Relaxed surfaces of Zr2B2Cl (P63/mmc)

Miller indices refer to the conventional cell with roughly a = 3.2 Å, c = 15.2 Å. A slab's termination, or an adsorbate's site, needn't be the most stable one. Unless it was free, the lattice is the bulk crystal's, which may come from another functional.

A (0001) slab (8 B, 4 Cl and 8 Zr atoms), relaxed in r2SCAN:
20
Lattice="3.2676 0 0 0 5.6597 0 0 0 29.8199" pbc="T T F"
Cl 1.634 4.637 7.704
Zr 0 0.031 9.537
Zr 1.634 2.816 9.575
B 1.634 0.949 11.206
B 0 1.888 11.197
B 0 3.787 11.161
B 1.634 4.729 11.175
Zr 1.634 2.853 12.826
Zr 0 5.652 12.827
Cl 1.634 0.953 14.913
Cl 0 3.783 14.907
Zr 0 0.023 16.994
Zr 1.634 2.822 16.993
B 0 1.899 18.645
B 0 3.779 18.614
B 1.634 4.718 18.623
B 1.634 0.957 18.659
Zr 0 5.646 20.245
Zr 1.634 2.861 20.283
Cl 0 1.807 22.116

A (0001) slab (4 B, 2 Cl and 4 Zr atoms), relaxed in r2SCAN with the first 4 atoms held:
10
Lattice="3.2676 0 0 -1.6338 2.8298 0 0 0 27.724" pbc="T T F"
B 1.634 0.943 11.229
B 0 1.887 11.181
Zr 0 0 12.814
Cl 1.634 0.943 14.91
Cl 0 1.887 7.725
Zr 0 0 9.546
Zr 0 0 16.966
B 1.634 0.943 18.614
B 0 1.887 18.628
Zr 0 0 20.246
